Relaxed structures: Pm-3m CoAl(110) on I4/mmm Hf3Te2(001)

6 cells of CoAl(110) on 5 of Hf3Te2(001), with [001] along [2-10]; the film is strained by +3.3% and −2.6% in the plane and +0.5% along its normal. The learned potential PET-MAD placed the film on the substrate, for up to three pairs of terminations. DFT then relaxed up to 6 Å on each side of the interface, with the rest of the substrate held and the rest of the film rigid, and the same atoms of each slab alone.

The interface (36 Al, 36 Co, 30 Hf and 20 Te atoms), relaxed in r2SCAN+rVV10:
122
Lattice="3.6801 7.3601 0 -7.3601 3.6801 0 0 0 40.96" pbc="T T F"
Te -1.835 1.838 6.667
Te -5.515 5.519 6.667
Te -1.835 5.519 6.667
Te 1.845 5.519 6.667
Te -1.835 9.198 6.667
Hf -7.358 3.678 7.989
Hf -3.678 3.678 7.989
Hf 0.002 3.678 7.989
Hf -3.678 7.358 7.989
Hf 0.002 7.358 7.989
Hf -1.838 1.838 9.673
Hf -5.518 5.518 9.673
Hf -1.838 5.518 9.673
Hf 1.842 5.518 9.673
Hf -1.838 9.198 9.673
Hf 0 0 11.373
Hf -3.68 3.68 11.373
Hf 0 3.68 11.373
Hf -3.68 7.36 11.373
Hf 0 7.36 11.373
Te -1.84 1.84 12.688
Te -5.52 5.52 12.688
Te -1.84 5.52 12.688
Te 1.84 5.52 12.688
Te -1.84 9.2 12.688
Te 0 0 15.771
Te -3.68 3.68 15.771
Te 0 3.68 15.771
Te -3.68 7.36 15.771
Te 0 7.36 15.771
Hf -1.84 1.84 17.086
Hf -5.52 5.52 17.086
Hf -1.84 5.52 17.086
Hf 1.84 5.52 17.086
Hf -1.84 9.2 17.086
Hf -7.333 3.68 18.742
Hf -3.715 3.696 18.779
Hf -0.005 3.695 18.786
Hf -0.01 7.343 18.777
Hf -3.652 7.352 18.816
Hf -1.888 1.873 20.441
Hf -1.855 5.524 20.505
Hf 1.856 5.471 20.468
Hf -5.511 5.595 20.51
Hf -1.808 9.153 20.553
Te -0.028 0.051 21.629
Te -3.753 3.69 21.798
Te 0.1 7.298 21.823
Te -0.053 3.662 21.855
Te -3.622 7.399 21.981
Co -5.09 3.671 24.223
Co -1.445 1.808 24.343
Al 1.024 2.109 24.313
Co -0.23 4.239 24.306
Al 2.177 4.615 24.332
Co -3.893 6.142 24.27
Al -1.441 6.388 24.335
Co 0.976 6.732 24.273
Al 3.455 7.016 24.326
Co -2.692 8.53 24.274
Al -0.239 8.881 24.327
Al -2.633 3.945 24.361
Al -2.057 9.787 26.242
Co 0.408 0.881 26.3
Co -3.292 2.734 26.323
Al -0.829 3.024 26.288
Co 1.619 3.346 26.305
Al -4.509 4.874 26.253
Co -2.059 5.184 26.32
Al 0.387 5.498 26.273
Co 2.839 5.804 26.309
Al -3.294 7.337 26.268
Co -0.843 7.639 26.308
Al 1.612 7.948 26.271
Co -1.445 1.807 28.282
Al 1.008 2.115 28.29
Co -5.13 3.651 28.272
Al -2.677 3.955 28.298
Co -0.221 4.267 28.28
Al 2.234 4.57 28.293
Co -3.9 6.103 28.271
Al -1.449 6.415 28.296
Co 1.006 6.717 28.279
Al 3.462 7.026 28.293
Co -2.675 8.562 28.272
Al -0.223 8.866 28.293
Co 0.393 0.891 30.277
Co -3.287 2.731 30.277
Al -0.834 3.038 30.288
Co 1.62 3.344 30.277
Al -4.514 4.878 30.288
Co -2.06 5.184 30.277
Al 0.392 5.491 30.288
Co 2.847 5.797 30.277
Al -3.288 7.331 30.288
Co -0.834 7.638 30.277
Al 1.619 7.944 30.288
Al -2.061 9.784 30.288
Co -1.448 1.81 32.245
Co -5.128 3.65 32.245
Co -0.221 4.263 32.245
Co -3.901 6.104 32.245
Co 1.006 6.717 32.245
Co -2.674 8.557 32.245
Al 1.006 2.118 32.282
Al -2.675 3.958 32.282
Al 2.232 4.571 32.282
Al -1.448 6.411 32.282
Al 3.459 7.024 32.282
Al -0.221 8.865 32.282
Co 0.395 0.89 34.185
Co -3.285 2.73 34.185
Co 1.621 3.343 34.185
Co -2.058 5.183 34.185
Co 2.848 5.797 34.185
Co -0.832 7.637 34.185
Al -0.833 3.039 34.339
Al -4.513 4.879 34.339
Al 0.394 5.492 34.339
Al -3.287 7.332 34.339
Al 1.62 7.946 34.339
Al -2.06 9.786 34.339

The strained slab of Pm-3m CoAl(110) alone (36 Al and 36 Co atoms), relaxed in r2SCAN+rVV10:
72
Lattice="3.6801 7.3601 0 -7.3601 3.6801 0 0 0 24" pbc="T T F"
Al 1.002 2.122 6.919
Al -2.678 3.962 6.919
Al 2.228 4.576 6.919
Al -1.451 6.415 6.919
Al 3.456 7.029 6.919
Al -0.225 8.869 6.919
Co -1.451 1.815 7.082
Co -5.131 3.656 7.082
Co -0.225 4.268 7.082
Co -3.904 6.11 7.082
Co 1.003 6.723 7.082
Co -2.678 8.561 7.082
Co 0.389 0.895 9.021
Co -3.292 2.735 9.021
Al -0.838 3.042 8.993
Co 1.615 3.349 9.021
Al -4.518 4.882 8.992
Co -2.065 5.189 9.021
Al 0.388 5.495 8.992
Co 2.842 5.802 9.021
Al -3.292 7.335 8.993
Co -0.838 7.642 9.021
Al 1.615 7.949 8.993
Al -2.065 9.789 8.992
Co -1.452 1.815 11.005
Al 1.002 2.122 10.992
Co -5.132 3.655 11.005
Al -2.678 3.962 10.992
Co -0.225 4.269 11.005
Al 2.228 4.575 10.992
Co -3.905 6.109 11.005
Al -1.452 6.415 10.992
Co 1.002 6.722 11.005
Al 3.455 7.029 10.992
Co -2.678 8.562 11.005
Al -0.225 8.869 10.992
Co 0.389 0.895 12.991
Co -3.291 2.735 12.991
Al -0.839 3.042 13.002
Co 1.616 3.348 12.991
Al -4.519 4.882 13.002
Co -2.065 5.188 12.991
Al 0.388 5.495 13.002
Co 2.842 5.801 12.991
Al -3.292 7.335 13.002
Co -0.838 7.642 12.991
Al 1.615 7.948 13.002
Al -2.065 9.788 13.002
Co -1.452 1.814 14.959
Al 1.001 2.122 14.996
Co -5.132 3.654 14.959
Al -2.679 3.962 14.996
Co -0.225 4.268 14.959
Al 2.228 4.575 14.996
Co -3.905 6.107 14.959
Al -1.452 6.415 14.996
Co 1.002 6.721 14.959
Al 3.455 7.029 14.996
Co -2.679 8.561 14.959
Al -0.225 8.869 14.996
Co 0.391 0.894 16.899
Co -3.289 2.734 16.899
Co 1.617 3.347 16.899
Co -2.063 5.187 16.899
Co 2.844 5.801 16.899
Co -0.836 7.641 16.899
Al -0.837 3.043 17.053
Al -4.517 4.883 17.053
Al 0.389 5.496 17.053
Al -3.291 7.336 17.053
Al 1.616 7.95 17.053
Al -2.064 9.79 17.053
